Relaxed structures: Ca(001) on ZrC(001) (rock salt structure)

The metal film is strained to fit the substrate, and the learned potential PET-MAD placed it. DFT then relaxed the substrate's upper half and the film's two nearest planes, with the rest of the film rigid.

The interface (52 C, 36 Ca and 52 Zr atoms), relaxed in r2SCAN+rVV10:
140
Lattice="-6.651 9.9766 0 -9.9766 -6.651 0 0 0 29.1531" pbc="T T F"
C -9.976 -3.326 5.5
C -6.651 -3.327 5.5
C -13.302 -0.001 5.5
C -9.976 -0.001 5.5
C -6.651 -0.001 5.5
C -3.325 -0.001 5.5
C 0 -0.001 5.5
C -13.302 3.324 5.5
C -9.976 3.324 5.5
C -6.651 3.324 5.5
C -3.325 3.325 5.5
C -9.976 6.65 5.5
C -6.651 6.65 5.5
Zr -8.314 -4.988 5.564
Zr -11.639 -1.663 5.564
Zr -8.314 -1.663 5.564
Zr -4.988 -1.663 5.564
Zr -14.965 1.663 5.564
Zr -11.639 1.663 5.564
Zr -8.314 1.663 5.564
Zr -4.988 1.663 5.564
Zr -1.663 1.663 5.564
Zr -11.639 4.988 5.564
Zr -8.314 4.988 5.564
Zr -4.988 4.988 5.564
Zr -8.314 8.314 5.564
C -8.314 -4.988 7.835
Zr -9.977 -3.325 7.835
Zr -6.651 -3.325 7.835
C -11.639 -1.663 7.835
C -8.314 -1.663 7.835
C -4.988 -1.663 7.835
Zr -13.302 0 7.835
Zr -9.977 0 7.835
Zr -6.651 0 7.835
Zr -3.325 0 7.835
Zr 0 0 7.835
C -14.965 1.663 7.835
C -11.639 1.663 7.835
C -8.314 1.663 7.835
C -4.988 1.663 7.835
C -1.663 1.663 7.835
Zr -13.302 3.325 7.835
Zr -9.977 3.325 7.835
Zr -6.651 3.325 7.835
Zr -3.325 3.325 7.835
C -11.639 4.988 7.835
C -8.314 4.988 7.835
C -4.988 4.988 7.835
Zr -9.977 6.651 7.835
Zr -6.651 6.651 7.835
C -8.314 8.314 7.835
Zr -4.991 -1.661 10.148
Zr -14.963 1.662 10.148
Zr -1.662 1.665 10.148
Zr -8.315 4.986 10.148
Zr -8.314 8.314 10.136
Zr -8.309 -4.987 10.151
C -9.967 -3.323 10.207
C -6.655 -3.328 10.207
Zr -11.632 -1.66 10.165
Zr -8.316 -1.655 10.165
C -13.3 -0.01 10.207
C -9.977 0 10.236
C -6.653 0.01 10.207
C -3.323 -0.002 10.194
Zr -11.637 1.656 10.164
Zr -8.321 1.661 10.165
Zr -4.989 1.668 10.151
C -13.298 3.328 10.207
C -9.987 3.323 10.207
C -6.649 3.322 10.207
C -3.328 3.329 10.207
Zr -11.645 4.988 10.151
Zr -4.988 4.983 10.151
C -9.975 6.654 10.194
C -6.654 6.653 10.194
C -6.653 9.974 10.194
Zr -9.957 -3.346 12.424
Zr -6.643 -3.32 12.434
Zr -13.323 -0.019 12.424
Zr -6.63 0.019 12.424
Zr -3.317 -0.007 12.404
Zr -13.31 3.32 12.434
Zr -9.996 3.347 12.424
Zr -6.657 3.334 12.434
Zr -3.32 3.317 12.434
Zr -9.97 6.66 12.403
Zr -6.66 6.658 12.404
Zr -6.658 9.968 12.404
C -4.996 -1.661 12.531
Zr -9.977 0 12.509
C -14.957 1.661 12.532
C -1.661 1.671 12.532
C -8.316 4.981 12.532
C -8.327 -5.016 12.613
C -11.63 -1.688 12.63
C -8.289 -1.654 12.629
C -4.961 1.65 12.613
C -11.665 1.654 12.631
C -8.323 1.688 12.631
C -11.626 5.016 12.613
C -5.016 5.002 12.614
C -8.314 8.314 12.621
Ca -8.484 -5.396 15.114
Ca -11.447 -2.233 15.115
Ca -7.75 -1.468 15.114
Ca -12.213 1.469 15.116
Ca -4.581 1.497 15.114
Ca -8.51 2.233 15.116
Ca -5.399 5.157 15.115
Ca -11.474 5.398 15.114
Ca -8.316 8.316 15.104
Ca -4.523 -1.348 17.934
Ca -1.352 1.203 17.934
Ca -8.625 5.458 17.934
Ca -5.455 8.008 17.935
Ca -9.975 0.004 18.044
Ca -7.855 -3.435 18.212
Ca -6.536 2.127 18.212
Ca -12.096 3.442 18.212
Ca -3.437 4.538 18.212
Ca -10.529 -2.765 20.841
Ca -7.203 -0.548 20.841
Ca -12.746 0.561 20.841
Ca -3.878 1.669 20.841
Ca -9.421 2.778 20.841
Ca -14.963 3.886 20.841
Ca -6.095 4.995 20.841
Ca -11.637 6.103 20.841
Ca -8.312 8.32 20.841
Ca -7.758 -3.319 23.616
Ca -4.432 -1.102 23.616
Ca -9.975 0.007 23.616
Ca -1.107 1.115 23.616
Ca -6.649 2.224 23.616
Ca -12.192 3.332 23.616
Ca -3.324 4.441 23.616
Ca -8.866 5.549 23.616
Ca -5.541 7.766 23.616

The strained film alone (36 Ca atoms), relaxed in r2SCAN+rVV10:
36
Lattice="-6.651 9.9766 0 -9.9766 -6.651 0 0 0 29.1531" pbc="T T F"
Ca -10.695 -2.749 15.495
Ca -7.22 -0.712 15.494
Ca -12.731 0.726 15.492
Ca -3.945 1.614 15.518
Ca -9.256 2.764 15.494
Ca -15.014 3.957 15.521
Ca -6.029 5.046 15.521
Ca -11.581 6.036 15.517
Ca -8.309 8.32 15.506
Ca -7.791 -3.331 18.135
Ca -9.976 0.008 18.133
Ca -6.634 2.189 18.133
Ca -12.159 3.348 18.132
Ca -3.338 4.473 18.135
Ca -4.436 -1.148 18.151
Ca -1.151 1.12 18.152
Ca -8.82 5.544 18.151
Ca -5.536 7.811 18.152
Ca -10.529 -2.765 20.841
Ca -7.203 -0.548 20.841
Ca -12.746 0.561 20.841
Ca -3.878 1.669 20.841
Ca -9.421 2.778 20.841
Ca -14.963 3.886 20.841
Ca -6.095 4.995 20.841
Ca -11.637 6.103 20.841
Ca -8.312 8.32 20.841
Ca -7.758 -3.319 23.616
Ca -4.432 -1.102 23.616
Ca -9.975 0.007 23.616
Ca -1.107 1.115 23.616
Ca -6.649 2.224 23.616
Ca -12.192 3.332 23.616
Ca -3.324 4.441 23.616
Ca -8.866 5.549 23.616
Ca -5.541 7.766 23.616

The substrate's slab alone (52 C and 52 Zr atoms), relaxed in r2SCAN+rVV10:
104
Lattice="-6.651 9.9766 0 -9.9766 -6.651 0 0 0 29.1531" pbc="T T F"
C -9.976 -3.326 5.5
C -6.651 -3.327 5.5
C -13.302 -0.001 5.5
C -9.976 -0.001 5.5
C -6.651 -0.001 5.5
C -3.325 -0.001 5.5
C 0 -0.001 5.5
C -13.302 3.324 5.5
C -9.976 3.324 5.5
C -6.651 3.324 5.5
C -3.325 3.325 5.5
C -9.976 6.65 5.5
C -6.651 6.65 5.5
Zr -8.314 -4.988 5.564
Zr -11.639 -1.663 5.564
Zr -8.314 -1.663 5.564
Zr -4.988 -1.663 5.564
Zr -14.965 1.663 5.564
Zr -11.639 1.663 5.564
Zr -8.314 1.663 5.564
Zr -4.988 1.663 5.564
Zr -1.663 1.663 5.564
Zr -11.639 4.988 5.564
Zr -8.314 4.988 5.564
Zr -4.988 4.988 5.564
Zr -8.314 8.314 5.564
C -8.314 -4.988 7.835
Zr -9.977 -3.325 7.835
Zr -6.651 -3.325 7.835
C -11.639 -1.663 7.835
C -8.314 -1.663 7.835
C -4.988 -1.663 7.835
Zr -13.302 0 7.835
Zr -9.977 0 7.835
Zr -6.651 0 7.835
Zr -3.325 0 7.835
Zr 0 0 7.835
C -14.965 1.663 7.835
C -11.639 1.663 7.835
C -8.314 1.663 7.835
C -4.988 1.663 7.835
C -1.663 1.663 7.835
Zr -13.302 3.325 7.835
Zr -9.977 3.325 7.835
Zr -6.651 3.325 7.835
Zr -3.325 3.325 7.835
C -11.639 4.988 7.835
C -8.314 4.988 7.835
C -4.988 4.988 7.835
Zr -9.977 6.651 7.835
Zr -6.651 6.651 7.835
C -8.314 8.314 7.835
Zr -8.314 -4.988 10.162
C -9.976 -3.325 10.192
C -6.651 -3.325 10.192
Zr -11.639 -1.663 10.162
Zr -8.314 -1.663 10.162
Zr -4.988 -1.663 10.162
C -13.302 0 10.192
C -9.976 0 10.192
C -6.651 0 10.192
C -3.325 0 10.192
C 0 0 10.192
Zr -14.965 1.663 10.162
Zr -11.639 1.663 10.162
Zr -8.314 1.663 10.162
Zr -4.988 1.663 10.162
Zr -1.663 1.663 10.162
C -13.302 3.326 10.192
C -9.976 3.325 10.192
C -6.651 3.325 10.192
C -3.325 3.325 10.192
Zr -11.639 4.988 10.162
Zr -8.314 4.988 10.162
Zr -4.988 4.988 10.162
C -9.976 6.651 10.192
C -6.651 6.651 10.192
Zr -8.314 8.314 10.162
Zr -9.977 -3.325 12.444
Zr -6.651 -3.325 12.445
Zr -13.302 0 12.445
Zr -9.977 0 12.445
Zr -6.651 0 12.445
Zr -3.326 0 12.445
Zr 0 0 12.445
Zr -13.302 3.326 12.445
Zr -9.977 3.325 12.445
Zr -6.651 3.326 12.445
Zr -3.326 3.325 12.445
Zr -9.977 6.651 12.445
Zr -6.651 6.651 12.445
C -8.314 -4.988 12.504
C -11.639 -1.662 12.504
C -8.314 -1.662 12.504
C -4.988 -1.662 12.504
C -14.965 1.663 12.504
C -11.639 1.663 12.504
C -8.314 1.663 12.504
C -4.988 1.663 12.504
C -1.663 1.663 12.504
C -11.639 4.989 12.504
C -8.314 4.989 12.504
C -4.988 4.989 12.504
C -8.314 8.314 12.504

The strained film alone (36 Ca atoms), relaxed in r2SCAN+rVV10:
36
Lattice="-6.651 9.9766 0 -9.9766 -6.651 0 0 0 29.1531" pbc="T T F"
Ca -10.439 -2.415 14.959
Ca -7.113 -0.198 14.959
Ca -12.656 0.911 14.959
Ca -3.788 2.019 14.959
Ca -9.33 3.128 14.959
Ca -14.873 4.236 14.959
Ca -6.005 5.345 14.959
Ca -11.547 6.453 14.959
Ca -8.222 8.67 14.959
Ca -7.671 -2.965 17.604
Ca -4.345 -0.748 17.604
Ca -9.888 0.36 17.604
Ca -1.02 1.469 17.604
Ca -6.562 2.578 17.604
Ca -12.105 3.686 17.604
Ca -3.237 4.795 17.604
Ca -8.779 5.903 17.604
Ca -5.454 8.12 17.604
Ca -10.442 -2.41 20.337
Ca -7.116 -0.193 20.337
Ca -12.659 0.916 20.337
Ca -3.791 2.024 20.337
Ca -9.333 3.133 20.337
Ca -14.876 4.241 20.337
Ca -6.008 5.35 20.337
Ca -11.55 6.458 20.337
Ca -8.225 8.675 20.337
Ca -7.671 -2.964 23.112
Ca -4.345 -0.747 23.112
Ca -9.888 0.362 23.112
Ca -1.02 1.47 23.112
Ca -6.562 2.579 23.112
Ca -12.105 3.687 23.112
Ca -3.237 4.796 23.112
Ca -8.779 5.904 23.112
Ca -5.454 8.121 23.112
